Relaxed structures: amorphous SiO2/HfO2 with an oxide layer of 75% Cs and 25% Rb

Each slab has the added oxide between SiO2 below and HfO2 above. Learned potentials melted, quenched and relaxed it. DFT then relaxed only its middle, for up to 12 steps.

A slab (Cs6Hf24O100Rb2Si24), relaxed in r2SCAN:
156
Lattice="10.5 0 0 0 10.5 0 0 0 30" pbc="T T F"
O 6.747 2.186 5.242
O 5.884 4.93 5.156
O 7.482 9.965 5.308
O 4.007 6.961 5.44
O 6.456 7.503 5.454
O 4.28 2.982 5.605
O 2.08 8.963 5.648
O 2.395 1.121 5.724
Si 5.82 3.424 5.811
O 1.711 3.65 5.808
O 1.597 6.34 5.777
Si 5.43 6.338 5.883
Si 7.099 0.85 6.108
Si 2.645 7.499 6.13
Si 7.484 8.54 6.12
Si 2.865 2.581 6.245
O 9.919 5.189 6.227
O 8.898 7.745 6.166
Si 1.023 4.974 6.419
Si 1.762 10.338 6.479
O 0.201 0.15 6.808
O 5.765 0.5 7.008
O 8.332 1.097 7.128
Si 9.241 6.435 7.057
O 6.34 3.605 7.352
O 5.428 6.012 7.498
O 7.943 5.783 7.748
O 2.886 7.628 7.734
O 7.07 8.876 7.668
O 3.097 2.569 7.844
Si 9.657 0.679 7.938
O 2.472 10.2 7.922
O 1.308 4.886 8.021
Si 6.574 5.019 8.135
O 10.321 6.966 8.178
Si 6.027 9.979 8.258
O 10.076 2.051 8.733
Si 3.154 8.936 8.656
O 4.735 9.194 8.786
O 9.399 9.942 8.93
Si 0.559 5.845 9.084
Si 3.204 2.484 9.444
O 6.636 0.236 9.552
O 4.425 1.475 9.74
O 6.513 4.943 9.723
O 9.877 5.147 9.934
O 1.832 1.952 10.082
O 1.651 6.422 10.09
O 2.699 8.759 10.204
Si 0.233 1.902 10.262
O 3.583 3.849 10.263
Si 5.813 1.222 10.526
Si 9.528 9.665 10.54
O 6.682 2.568 10.777
O 0.138 8.471 10.766
Si 1.575 7.818 10.906
O 10.343 0.532 11.009
Si 6.711 4.14 11.111
O 10.242 3.034 11.307
Si 9.734 4.556 11.428
O 8.279 9.333 11.406
O 8.124 4.574 11.812
Si 3.872 4.004 11.867
Cs 5.905 8.069 11.868
O 5.446 0.586 11.967
O 5.425 4.586 12.025
O 1.883 7.424 12.447
O 2.816 4.99 12.541
O 0.133 5.365 12.496
O 3.822 2.553 12.598
Si 1.584 5.917 13.134
Si 4.904 1.485 13.25
Cs 9.829 9.421 13.919
O 6.075 2.253 14.024
O 4.321 0.5 14.401
O 1.567 6.006 14.686
Cs 7.064 4.77 15.173
O 7.65 7.846 15.619
O 7.685 0.544 15.692
Hf 5.813 1.053 15.814
Cs 3.164 8.494 15.778
Cs 2.356 3.226 16.225
Hf 7.807 9.31 16.784
O 5.319 2.594 16.858
O 9.778 9.616 16.97
Cs 10.373 6.559 17.061
O 5.674 9.944 17.105
Rb 9.298 2.469 17.401
Rb 5.604 6.627 17.913
O 1.607 1.026 18.249
O 1.817 8.587 18.171
O 7.123 4.181 18.323
Hf 0.346 9.92 18.636
O 1.079 4.557 18.707
O 7.376 8.556 18.672
O 6.997 1.241 18.822
O 3.385 3.05 18.831
O 3.196 6.379 18.781
Hf 5.454 2.801 18.891
Hf 5.76 9.974 19.224
O 9.668 0.781 19.495
O 4.488 0.994 19.631
O 4.399 8.659 19.625
O 10.043 8.451 19.73
O 5.072 4.62 19.777
Hf 3.021 4.772 19.831
Hf 2.497 1.411 19.915
O 9.063 5.993 19.931
Hf 2.547 8.011 19.866
Hf 7.339 4.73 20.183
O 9.046 3.333 20.301
Hf 0.038 4.681 20.327
Hf 8.299 8.013 20.413
Hf 8.169 1.409 20.475
O 1.831 10.009 20.556
O 6.645 2.869 20.812
O 1.649 3.112 20.819
O 1.62 6.248 20.809
O 6.834 6.602 20.82
O 7.19 9.951 20.81
O 0.033 1.231 22.457
O 5.285 1.228 22.459
O 0.029 4.718 22.467
O 5.28 4.718 22.461
O 0.032 8.217 22.456
O 5.283 8.218 22.454
O 2.558 1.221 22.648
O 2.554 8.215 22.645
O 7.808 1.224 22.655
O 2.554 4.717 22.661
O 7.805 4.721 22.664
O 7.805 8.223 22.652
Hf 1.438 2.968 22.947
Hf 6.69 2.972 22.949
Hf 1.437 6.465 22.946
Hf 6.69 6.471 22.943
Hf 1.442 9.969 22.934
Hf 6.692 9.973 22.942
Hf 4.024 1.218 24.038
Hf 9.277 1.222 24.042
Hf 4.025 4.716 24.044
Hf 4.022 8.215 24.033
Hf 9.274 8.221 24.039
Hf 9.274 4.72 24.05
O 0.066 2.968 24.421
O 5.314 2.97 24.418
O 0.064 6.473 24.418
O 5.313 6.47 24.41
O 0.065 9.973 24.401
O 5.313 9.969 24.406
O 2.874 2.964 24.473
O 8.126 2.971 24.477
O 2.875 6.471 24.47
O 8.124 6.476 24.472
O 2.875 9.966 24.459
O 8.127 9.972 24.47

A slab (Cs6Hf24O100Rb2Si24), relaxed in r2SCAN:
156
Lattice="10.5 0 0 0 10.5 0 0 0 30" pbc="T T F"
O 0.84 8.941 5.05
O 9.098 7.178 5.292
O 3.725 9.862 5.313
O 5.346 7.885 5.369
O 6.382 10.398 5.504
O 1.665 0.791 5.617
O 8.989 4.465 5.554
O 8.192 1.866 5.71
O 4.191 5.452 5.745
O 2.261 3.598 5.781
O 6.791 5.821 5.77
Si 9.937 8.491 5.829
Si 2.143 9.735 5.754
Si 5.168 9.394 5.937
O 8.937 9.77 5.919
Si 8.383 5.905 6.039
Si 7.77 0.373 6.218
Si 5.375 6.476 6.168
Si 1.586 2.216 6.379
Si 9.028 3.075 6.406
O 0.037 2.566 6.585
Si 2.922 4.879 6.573
O 1.899 6.135 6.812
O 2.336 8.826 7.115
O 10.449 7.977 7.283
Si 1.474 7.513 7.592
O 5.347 9.317 7.565
O 8.534 5.994 7.664
O 7.542 0.557 7.813
O 2.355 1.893 7.765
O 5.153 6.781 7.765
O 8.458 3.424 7.904
O 3.437 4.273 8.004
Si 5.214 8.133 8.68
Si 2.932 2.97 8.819
Si 8.52 4.809 8.775
O 1.512 7.323 9.175
Si 7.368 0.768 9.398
O 4.175 2.239 9.505
O 9.975 4.447 9.47
O 3.882 8.428 9.515
O 6.41 8.054 9.789
O 5.88 0.245 9.852
O 1.882 3.449 9.919
O 8.644 10.464 9.929
O 7.535 5.143 9.991
O 7.391 2.207 10.204
O 0.517 9.569 10.195
Si 0.35 3.458 10.421
Si 4.675 1.122 10.537
O 10.439 1.846 10.519
Si 1.011 8.041 10.545
Si 10.016 0.25 10.725
O 3.503 0.1 10.987
Si 3.641 8.977 11.018
O 0.031 6.987 11.232
Si 6.38 8.092 11.442
O 2.292 8.273 11.541
Si 7.467 5.284 11.624
O 5.273 1.918 11.806
Si 6.856 2.302 11.774
O 0.388 4.236 11.837
O 6.483 6.532 11.931
O 4.891 8.553 11.94
O 7.453 9.086 12.087
O 6.944 3.86 12.215
O 9.748 10.435 12.281
O 8.807 5.608 12.433
Si 10.434 5.779 12.369
O 7.614 1.241 12.704
Si 8.266 10.219 13.027
O 0.715 6.072 13.662
Rb 3.135 5.329 14.226
Cs 10.463 2.2 14.416
O 8.437 9.849 14.521
Cs 2.175 9.149 15.054
Rb 8.414 7.088 15.357
O 3.362 6.856 16.433
O 1.496 1.199 16.487
Cs 1.624 4.39 17.152
O 9.366 5.599 17.228
Cs 7.952 1.062 17.26
Cs 5.587 4.647 17.543
O 2.84 9.49 17.736
O 4.238 1.724 17.885
Hf 2.389 0.92 18.172
Hf 3.314 7.642 18.197
Cs 9.97 8.548 18.298
O 9.869 2.959 18.433
O 1.728 6.7 18.924
Hf 9.221 4.841 18.979
O 4.99 6.939 19.052
O 6.721 2.74 19.196
O 6.354 10.269 19.393
O 0.924 0.176 19.488
O 1.868 2.739 19.476
Hf 5.151 1.381 19.607
O 7.521 5.672 19.555
O 3.51 0.393 20.224
Hf 10.279 2.035 20.159
O 8.885 0.687 20.33
O 9.943 6.201 20.342
O 8.554 8.458 20.641
O 4.576 3.026 20.733
O 3.198 8.105 20.746
O 8.932 3.518 20.801
O 3.337 5.387 20.906
Hf 1.518 6.586 20.934
Hf 4.748 6.84 20.973
Hf 7.426 10.063 21.019
Hf 6.946 3.322 21.061
Hf 1.978 10.066 21.115
Hf 2.683 3.422 21.174
Hf 8.095 6.693 21.184
O 6.385 1.385 21.607
O 6.252 5.198 21.648
O 6.217 8.178 21.62
O 0.852 8.407 21.637
O 1.174 1.485 21.686
O 1.081 4.716 21.659
O 2.281 3.154 23.281
O 7.529 3.165 23.273
O 2.283 6.66 23.279
O 7.533 6.651 23.272
O 2.279 10.156 23.28
O 7.527 10.153 23.272
O 5.003 3.158 23.467
O 10.255 3.158 23.467
O 5.006 6.657 23.465
O 10.258 6.659 23.472
O 5.002 10.158 23.468
O 10.253 10.158 23.466
Hf 0.872 1.408 23.763
Hf 6.119 1.408 23.756
Hf 0.875 4.908 23.763
Hf 6.126 4.907 23.758
Hf 0.874 8.409 23.765
Hf 6.122 8.408 23.755
Hf 3.541 3.156 24.863
Hf 8.788 3.157 24.857
Hf 3.543 6.656 24.861
Hf 8.787 6.655 24.859
Hf 3.537 10.156 24.864
Hf 8.786 10.156 24.856
O 2.246 1.406 25.235
O 7.496 1.409 25.221
O 2.252 4.909 25.233
O 7.499 4.909 25.234
O 2.249 8.409 25.236
O 7.497 8.405 25.224
O 4.689 1.407 25.287
O 9.936 1.407 25.285
O 4.693 4.907 25.285
O 9.94 4.905 25.287
O 4.691 8.406 25.284
O 9.938 8.409 25.288

A slab (Cs6Hf24O100Rb2Si24), relaxed in r2SCAN:
156
Lattice="10.5 0 0 0 10.5 0 0 0 30" pbc="T T F"
O 9.739 0.756 5.038
O 1.187 9.284 5.168
O 8.251 6.157 5.449
O 9.006 8.667 5.366
O 8.738 3.546 5.465
Si 10.173 9.781 5.624
O 2.245 6.961 5.825
O 3.973 8.956 5.767
O 6.047 0.08 5.883
Si 9.345 2.083 5.949
O 5.645 2.652 5.974
O 3.972 4.904 5.974
O 6.487 8.022 6.036
Si 2.411 8.58 6.039
Si 8.047 7.609 6.163
Si 8.325 4.835 6.386
Si 5.438 9.182 6.442
O 3.032 2.526 6.492
O 0.265 2.458 6.615
Si 4.377 3.445 6.606
Si 6.451 1.424 6.686
O 8.058 1.578 6.809
Si 2.793 5.747 6.753
Si 1.647 2.975 7.247
O 1.712 4.614 7.225
O 6.914 4.845 7.233
O 10.213 9.863 7.245
O 9.506 5.06 7.499
O 2.159 9.079 7.575
O 8.411 7.379 7.772
O 3.34 6.514 8.066
O 5.422 9.258 8.085
O 5.941 1.275 8.219
O 4.755 3.789 8.166
O 0.404 7.352 8.168
Si 0.667 8.96 8.189
Si 9.608 6.411 8.397
Si 6.05 4.673 8.614
O 1.731 2.239 8.676
Si 5.751 10.451 9.138
O 5.629 6.091 9.258
O 7.088 3.872 9.54
Si 4.058 6.478 9.512
O 0.485 9.52 9.645
O 9.419 5.965 9.917
O 7.063 10.204 10.037
O 3.961 7.958 10.111
O 4.5 0.004 10.205
Si 1.542 2.543 10.303
O 0.44 3.783 10.647
O 3.535 5.436 10.616
O 3.017 2.94 10.881
Si 3.804 9.28 10.986
O 1.038 1.204 11.069
Si 7.096 3.546 11.117
Si 9.903 4.973 11.126
Si 0.287 10.177 11.098
O 9.282 0.319 11.215
Si 7.683 0.399 11.426
O 7.266 1.992 11.413
O 2.27 9.615 11.496
O 5.585 3.989 11.606
Si 3.884 4.157 11.608
O 8.452 4.351 11.69
Cs 7.194 7.447 11.965
O 0.094 6.033 12.147
O 0.001 8.875 12.144
O 4.242 8.933 12.547
O 7.12 10.224 12.725
Si 0.299 7.468 13.02
O 3.457 4.27 13.106
Si 2.653 9.13 13.096
O 1.948 7.662 13.314
Rb 4.978 1.475 13.942
Cs 1.172 2.551 14.071
O 2.45 10.211 14.197
O 9.923 7.401 14.315
Cs 8.968 10.025 14.919
Cs 3.849 5.863 15.194
O 9.559 2.544 16.004
O 4.279 3.277 16.292
Rb 2.41 9.265 16.706
Cs 7.449 4.835 17.32
O 7.979 0.426 17.682
Hf 9.502 1.72 17.678
O 0.575 0.511 17.858
O 4.195 0.553 17.889
Hf 4.11 2.523 17.985
Cs 0.611 5.495 17.991
O 9.523 3.283 18.964
O 5.536 3.439 19.068
O 2.788 3.656 19.084
O 2.935 6.655 19.082
O 5.852 6.221 19.262
O 9.535 8.814 19.314
O 6.039 8.89 19.294
O 2.487 9.384 19.508
Hf 7.769 10.027 19.457
Hf 4.237 5.324 19.735
Hf 0.594 10.238 19.726
Hf 4.479 10.222 19.726
O 9.219 0.83 20.13
O 6.345 0.818 20.176
O 1.054 1.449 20.639
O 3.962 1.489 20.554
O 0.746 6.664 20.703
Hf 2.493 7.71 20.824
Hf 5.914 2.596 20.899
Hf 9.624 2.686 20.852
Hf 2.437 2.807 20.948
O 7.922 6.502 20.885
Hf 6.16 7.497 20.869
Hf 9.533 7.605 21.004
O 7.734 3.385 21.301
O 4.245 6.543 21.296
O 0.727 3.857 21.409
O 4.275 3.892 21.398
O 7.752 9.035 21.37
O 0.724 9.097 21.439
O 4.297 9.067 21.385
O 2.513 2.615 23.049
O 9.488 2.614 23.046
O 2.523 7.866 23.042
O 6.013 7.863 23.047
O 9.503 7.864 23.044
O 6.001 2.612 23.052
O 2.511 5.141 23.245
O 9.505 5.14 23.244
O 2.508 10.393 23.235
O 6.007 10.393 23.244
O 9.504 10.392 23.237
O 6.007 5.143 23.25
Hf 0.756 4.034 23.529
Hf 4.258 4.028 23.538
Hf 7.753 4.027 23.535
Hf 0.757 9.283 23.522
Hf 4.259 9.279 23.526
Hf 7.755 9.278 23.528
Hf 2.505 1.364 24.63
Hf 6.003 1.365 24.637
Hf 9.5 1.365 24.629
Hf 2.514 6.619 24.63
Hf 6.011 6.619 24.637
Hf 9.509 6.617 24.63
O 0.754 0.224 25.047
O 0.747 2.664 24.996
O 4.253 2.662 25.015
O 7.746 2.662 25.013
O 0.764 7.917 24.993
O 4.264 7.915 25.005
O 7.76 7.914 25.007
O 4.25 0.219 25.053
O 7.755 0.219 25.055
O 0.76 5.477 25.053
O 4.258 5.473 25.061
O 7.762 5.472 25.059

A slab (Cs6Hf24O100Rb2Si24), relaxed in r2SCAN:
156
Lattice="10.5 0 0 0 10.5 0 0 0 30" pbc="T T F"
O 8.508 2.124 5.206
O 8 7.351 5.217
O 0.157 7.94 5.174
O 2.84 7.321 5.257
O 0.565 1.267 5.361
O 5.884 2.443 5.446
O 5.411 6.386 5.421
O 2.162 9.77 5.371
O 3.276 1.653 5.577
O 7.429 4.682 5.575
O 9.048 9.944 5.572
Si 9.534 1 5.839
Si 1.643 8.293 5.754
Si 9.2 8.319 5.823
Si 7.337 3.072 5.88
Si 6.974 6.236 5.893
Si 1.981 0.748 5.986
Si 3.934 6.487 6.116
O 3.195 5.057 6.341
Si 4.66 1.943 6.396
O 4.979 0.571 7.211
O 9.583 1.3 7.443
O 9.196 7.953 7.426
O 1.437 8.235 7.351
O 7.467 2.858 7.488
O 4.41 3.12 7.485
O 7.012 6.582 7.494
O 1.915 0.639 7.632
Si 3.121 4.091 7.629
O 4.149 7.168 7.557
O 1.792 3.168 7.761
O 7.395 0.229 8.058
Si 8.22 1.629 8.246
Si 5.835 0.018 8.464
Si 8.152 7.243 8.454
Si 1.863 1.843 8.723
O 5.387 9.031 8.825
Si 1.46 8.29 8.934
O 3.154 4.92 9
Si 4.352 7.825 8.997
O 8.895 5.916 9.117
O 1.13 6.797 9.462
O 2.979 8.568 9.493
O 5.717 1.12 9.662
O 3.195 1.921 9.659
O 8.561 1.982 9.742
O 7.606 8.117 9.689
O 0.413 9.266 9.689
O 0.691 1.72 9.818
O 4.696 6.629 10.095
Si 3.728 5.339 10.426
Si 9.019 5.595 10.698
Si 1.137 6.473 11.043
O 4.203 3.933 11.143
O 8.249 4.211 11.104
Si 6.088 0.897 11.237
Si 3.568 2.398 11.162
Si 8.461 2.619 11.194
O 0.077 5.268 11.199
Si 0.041 9.213 11.293
Si 0.74 1.596 11.437
Si 7.589 8.316 11.411
O 6.568 9.918 11.378
O 2.604 5.917 11.466
O 8.612 6.824 11.588
O 8.997 9.27 11.657
O 0.782 0.044 11.92
O 4.62 1.395 11.899
O 7.147 1.987 11.885
O 0.84 7.864 11.854
O 2.117 2.339 11.965
O 9.875 2.312 11.984
O 6.548 7.739 12.47
Cs 4.012 8.822 12.822
Cs 6.141 5.176 13.485
Rb 9.474 4.75 13.941
Cs 2.656 4.067 14.87
O 4.801 5.421 15.863
O 0.453 5.069 16.014
Rb 8.123 7.959 16.237
O 7.898 5.263 16.404
Cs 7.551 1.036 17.013
Hf 6.021 5.258 17.325
Hf 9.7 4.958 17.446
O 9.554 2.858 17.687
O 6.046 3.206 17.683
O 6.095 7.262 17.846
Cs 2.742 7.768 17.855
O 9.745 6.904 18.05
Cs 2.824 2.855 18.324
O 4.778 9.791 19.095
O 0.451 4.415 19.194
O 4.913 4.912 19.186
O 8.061 9.527 19.205
O 8.047 4.468 19.338
O 0.666 9.189 19.291
Hf 6.137 8.364 19.527
Hf 9.518 2.894 19.672
Hf 6.16 3.225 19.685
Hf 9.572 8.047 19.654
O 7.702 1.881 19.969
O 2.483 0.975 20.175
O 2.493 6.406 20.26
O 7.697 7.227 20.264
O 4.941 1.965 20.433
O 10.062 1.222 20.58
O 5.04 7.342 20.739
Hf 4.24 0.144 20.815
Hf 8.123 0.149 20.949
Hf 1.067 5.269 20.938
Hf 4.232 5.607 20.948
Hf 1.086 10.318 20.867
O 10.011 6.59 20.954
Hf 8.153 5.527 21.072
O 6.305 9.761 21.331
O 6.286 4.446 21.408
O 9.671 4.048 21.453
O 2.717 4.16 21.48
O 2.757 9.337 21.518
O 9.623 9.334 21.457
O 0.978 0.116 23.104
O 4.476 0.124 23.101
O 7.973 0.12 23.101
O 0.977 5.368 23.105
O 4.475 5.375 23.103
O 7.976 5.369 23.1
O 0.975 2.839 23.297
O 4.475 2.847 23.295
O 7.976 2.842 23.297
O 0.975 8.089 23.298
O 4.475 8.097 23.301
O 7.976 8.092 23.292
Hf 2.725 3.96 23.586
Hf 6.226 3.96 23.584
Hf 9.727 3.956 23.586
Hf 2.724 9.209 23.588
Hf 6.226 9.21 23.584
Hf 9.726 9.206 23.583
Hf 0.975 1.37 24.688
Hf 4.475 1.374 24.685
Hf 7.974 1.371 24.686
Hf 0.975 6.62 24.69
Hf 4.475 6.623 24.689
Hf 7.975 6.622 24.684
O 2.726 0.078 25.061
O 6.226 0.078 25.059
O 9.724 0.076 25.055
O 2.724 2.519 25.112
O 6.224 2.521 25.11
O 9.725 2.517 25.116
O 2.726 5.327 25.061
O 6.226 5.328 25.058
O 9.725 5.326 25.058
O 2.723 7.769 25.116
O 6.228 7.771 25.111
O 9.722 7.768 25.112

A slab (Cs6Hf24O100Rb2Si24), relaxed in r2SCAN:
156
Lattice="10.5 0 0 0 10.5 0 0 0 31" pbc="T T F"
O 2.934 7.616 5.449
O 2.021 5.082 5.602
O 2.283 10.496 5.817
O 10.009 3.853 5.968
O 4.697 5.555 6.007
Si 3.159 6.142 6.133
O 1.854 2.555 6.222
O 7.084 4.106 6.223
Si 2.674 8.983 6.331
Si 1.091 3.98 6.401
O 6.705 0.15 6.581
Si 2.622 1.268 6.801
O 4.266 1.364 6.788
Si 8.585 3.684 6.814
O 9.384 10.019 6.777
Si 6.032 5.204 6.897
O 4.204 9.258 6.908
Si 5.177 0.056 7.188
O 8.49 2.088 7.158
O 6.965 6.523 7.15
O 1.292 8.655 7.162
Si 8.154 0.487 7.309
O 9.471 7.399 7.381
Si 10.236 8.835 7.573
O 2.877 6.383 7.72
O 1.141 4.42 7.967
O 8.774 4.814 7.994
Si 8.352 6.4 8.013
O 2.164 1.002 8.36
O 5.543 4.683 8.371
Si 2.068 5.465 8.783
O 5.476 10.496 8.751
O 8.065 0.122 8.887
O 10.206 9.215 9.154
O 4.162 2.101 9.561
O 3.205 4.722 9.646
O 8.178 6.83 9.553
O 6.917 2.188 9.738
Si 5.539 1.272 9.8
Si 4.809 4.924 9.835
O 1.069 6.24 9.789
Si 2.721 1.333 9.855
Si 9.057 10.02 9.993
O 5.12 6.47 10.215
O 1.482 2.08 10.575
Si 8.187 2.261 10.733
O 3.134 10.469 10.661
O 9.147 0.937 10.858
Si 8.467 7.282 11.066
O 5.24 8.852 11.124
O 8.625 8.93 11.106
O 5.205 4.096 11.173
O 5.55 0.773 11.331
Si 0.832 5.939 11.378
Si 5.503 7.331 11.524
O 8.45 3.432 11.658
O 9.809 6.575 11.684
Si 4.388 10.131 11.705
O 0.985 4.386 11.757
O 7.096 7.031 11.912
Si 1.564 2.84 12.064
O 3.208 2.672 12.219
O 1.972 6.771 12.181
Si 4.474 3.633 12.614
O 4.608 7.07 12.838
Cs 0.994 9.75 13.026
O 3.546 4.853 13.23
O 3.963 10.08 13.196
O 0.813 2.199 13.286
Si 3.162 6.416 13.298
Cs 7.244 0.653 13.748
O 5.528 3.12 13.667
Cs 8.111 5.005 14.204
O 2.656 6.865 14.712
Rb 4.474 8.742 15.375
O 9.041 8.944 15.52
Cs 2.054 3.862 15.588
O 6.993 7.289 16.34
O 6.729 9.989 16.448
Rb 5.809 2.786 16.502
Si 7.794 8.719 16.463
Cs 0.8 7.441 16.702
Cs 10.174 0.975 16.875
O 10.13 4.793 17.035
O 4.496 5.033 17.568
O 7.356 4.771 17.75
Hf 6.093 6.318 17.917
O 5 8.23 18.057
O 8.15 8.867 18.115
O 7.652 1.441 18.291
O 4.748 0.759 18.369
Hf 6.468 10.269 18.485
Hf 9.155 4.807 18.6
O 2.34 2.959 19.219
Hf 3.609 4.742 19.323
O 2.378 6.503 19.258
O 9.962 3.03 19.402
O 10.076 6.45 19.462
O 7.457 6.767 19.51
Hf 3.69 8.203 19.573
O 9.96 10.08 19.631
O 2.558 9.919 19.725
Hf 3.649 1.443 19.834
O 4.949 6.229 19.797
Hf 9.059 8.212 19.869
Hf 8.385 1.819 20.104
O 4.765 3.247 20.204
O 7.195 0.182 20.408
O 5.424 8.851 20.526
O 7.588 3.502 20.845
Hf 0.961 3.105 20.941
Hf 1.183 6.376 20.998
O 0.369 8.19 21.057
Hf 0.816 10.143 21.09
O 2.494 4.657 21.185
Hf 6.273 6.957 21.158
O 2.125 1.358 21.33
O 3.137 7.658 21.45
O 4.745 1.028 21.492
O 9.99 1.387 21.498
O 10.387 4.72 21.545
O 7.934 8.447 21.522
Hf 5.888 3.212 21.969
Hf 6.161 10.045 22.162
O 5.243 5.217 22.251
O 7.071 1.586 22.585
O 7.609 6.301 22.616
O 5.587 7.933 22.885
O 2.06 9.742 22.883
O 1.695 3.097 23.009
O 1.914 6.357 23.023
O 10.07 9.717 23.007
Hf 3.271 1.105 23.145
Hf 8.877 0.962 23.298
O 4.319 2.924 23.298
Hf 3.214 4.718 23.323
Hf 8.91 4.785 23.263
O 9.956 6.575 23.261
Hf 3.502 8.142 23.332
O 9.565 2.881 23.502
O 4.498 10.066 23.57
Hf 8.573 8.085 23.668
O 7.57 9.878 23.666
O 7.001 4.298 24.043
Hf 6.127 6.162 24.122
O 4.132 6.308 24.383
Hf 0.878 9.815 24.596
Hf 0.702 2.93 24.703
Hf 0.817 6.468 24.722
O 2.09 1.147 24.808
O 10.086 0.965 24.99
O 2.083 4.572 25.031
O 10.107 4.756 25.043
O 2.171 8.193 24.962
O 7.403 7.288 25.073
O 10.144 8.225 25.147

A slab (Cs6Hf24O100Rb2Si24), relaxed in r2SCAN:
156
Lattice="10.5 0 0 0 10.5 0 0 0 30" pbc="T T F"
O 0.076 7.246 5.026
O 2.615 6.814 5.202
O 3.907 4.44 5.606
O 7.717 6.801 5.555
O 5.443 2.107 5.692
O 6.523 4.466 5.743
O 1.752 9.341 5.667
O 5.176 6.732 5.844
Si 1.427 7.761 5.777
O 3.986 0.092 5.852
Si 3.738 6.014 6.034
Si 9.23 7.217 5.955
O 6.92 10.473 6.038
O 9.103 8.836 6.14
Si 5.208 3.607 6.169
Si 6.545 5.991 6.311
Si 5.449 0.635 6.372
Si 2.524 10.424 6.599
O 1.488 1.186 6.825
Si 8.323 10.082 6.808
O 9.348 0.839 7.01
O 10.342 3.313 7.039
O 9.539 5.99 6.999
O 1.266 7.563 7.394
Si 0.108 1.765 7.52
O 3.376 6.123 7.619
O 5.057 3.62 7.786
Si 10.142 4.735 7.819
O 5.37 0.556 7.991
O 6.45 5.825 7.961
O 2.964 9.984 8.118
O 7.96 9.428 8.235
O 1.083 5.178 8.43
Si 2.001 6.512 8.39
Si 5.653 4.68 8.849
Si 4.172 0.146 8.997
O 0.405 1.595 9.129
O 9.229 4.886 9.143
O 5.168 9.443 9.609
Si 6.822 9.569 9.569
O 4.473 5.219 9.82
O 2.217 7.143 9.832
O 8.624 2.631 9.912
O 6.556 3.894 9.904
O 3.724 1.235 10.016
O 7.188 0.552 10.101
Cs 10.155 8.743 10.208
Si 9.253 4.027 10.475
O 7.292 8.575 10.746
Si 0.312 1.859 10.756
Si 8.066 1.524 10.968
O 0.171 3.477 11.053
Si 4.114 4.719 11.322
O 3.439 3.269 11.43
O 9.56 1.007 11.463
O 1.64 1.334 11.512
Si 3.239 1.69 11.49
Si 6.823 3.917 11.504
Si 2.208 7.033 11.511
O 8.284 4.676 11.624
O 3.01 5.668 11.902
O 7.139 2.394 12.004
O 0.739 7.044 12.043
O 3.166 8.246 12.033
O 5.536 4.596 12.183
Si 6.958 8.676 12.417
O 4.053 1.051 12.681
O 5.687 7.68 12.659
O 6.377 10.211 12.779
O 8.284 8.349 13.183
Si 4.198 7.943 13.315
Si 5.105 0.249 13.704
Cs 9.645 6.105 14.08
O 4.293 9.394 14.102
Cs 1.14 9.705 14.143
O 3.673 6.839 14.284
Cs 4.071 4.101 14.927
O 5.439 1.129 14.979
Cs 7.977 9.782 15.929
O 10.339 0.898 15.993
O 2.837 1.801 16.262
Rb 4.16 7.82 16.719
Hf 4.592 1.302 17.087
Hf 1.254 0.985 17.248
Cs 8.609 3.025 17.328
O 2.092 9.622 17.321
O 5.594 10.108 17.495
O 5.369 3.074 17.567
Rb 2.004 4.582 18.33
O 0.639 2.472 18.482
O 3.573 0.924 18.813
O 7.342 5.349 18.898
O 4.27 5.756 18.908
O 7.707 8.195 18.959
O 7.722 0.267 19.122
O 0.442 8.024 19.073
O 0.453 0.119 19.159
Hf 5.693 4.408 19.213
O 4.09 8.575 19.256
Hf 2.205 9.38 19.373
Hf 6.018 9.393 19.389
Hf 9.325 9.325 19.623
O 5.763 2.646 20.304
O 9.115 2.67 20.337
Hf 0.449 1.8 20.41
Hf 7.636 6.637 20.517
O 2.265 2.773 20.64
Hf 4.026 6.904 20.599
Hf 7.553 1.546 20.667
Hf 3.833 1.652 20.671
Hf 0.553 6.749 20.725
O 5.923 7.825 20.743
O 2.258 7.995 20.86
O 5.756 0.147 20.983
O 2.371 0.178 21.025
O 2.207 5.542 20.975
O 9.391 5.503 20.99
O 9.247 7.995 21.038
O 9.293 0.22 21.125
O 5.782 5.339 21.061
O 0.542 1.344 22.723
O 4.033 1.343 22.722
O 7.539 1.339 22.72
O 0.545 6.591 22.704
O 4.029 6.592 22.705
O 7.539 6.585 22.702
O 0.541 4.062 22.915
O 4.041 4.062 22.916
O 7.54 4.057 22.906
O 0.543 9.316 22.905
O 4.039 9.316 22.906
O 7.541 9.312 22.899
Hf 2.29 5.179 23.194
Hf 5.791 5.173 23.189
Hf 9.291 5.173 23.189
Hf 2.291 10.435 23.203
Hf 5.791 10.429 23.198
Hf 9.292 10.429 23.198
Hf 0.54 2.592 24.31
Hf 4.04 2.593 24.309
Hf 7.54 2.59 24.306
Hf 0.542 7.839 24.29
Hf 4.039 7.841 24.291
Hf 7.541 7.838 24.285
O 2.29 1.297 24.685
O 5.791 1.294 24.675
O 9.29 1.292 24.678
O 2.29 3.741 24.729
O 5.794 3.739 24.728
O 9.287 3.737 24.727
O 2.289 6.546 24.669
O 5.789 6.545 24.656
O 9.292 6.542 24.657
O 2.291 8.989 24.722
O 5.793 8.985 24.717
O 9.289 8.982 24.715
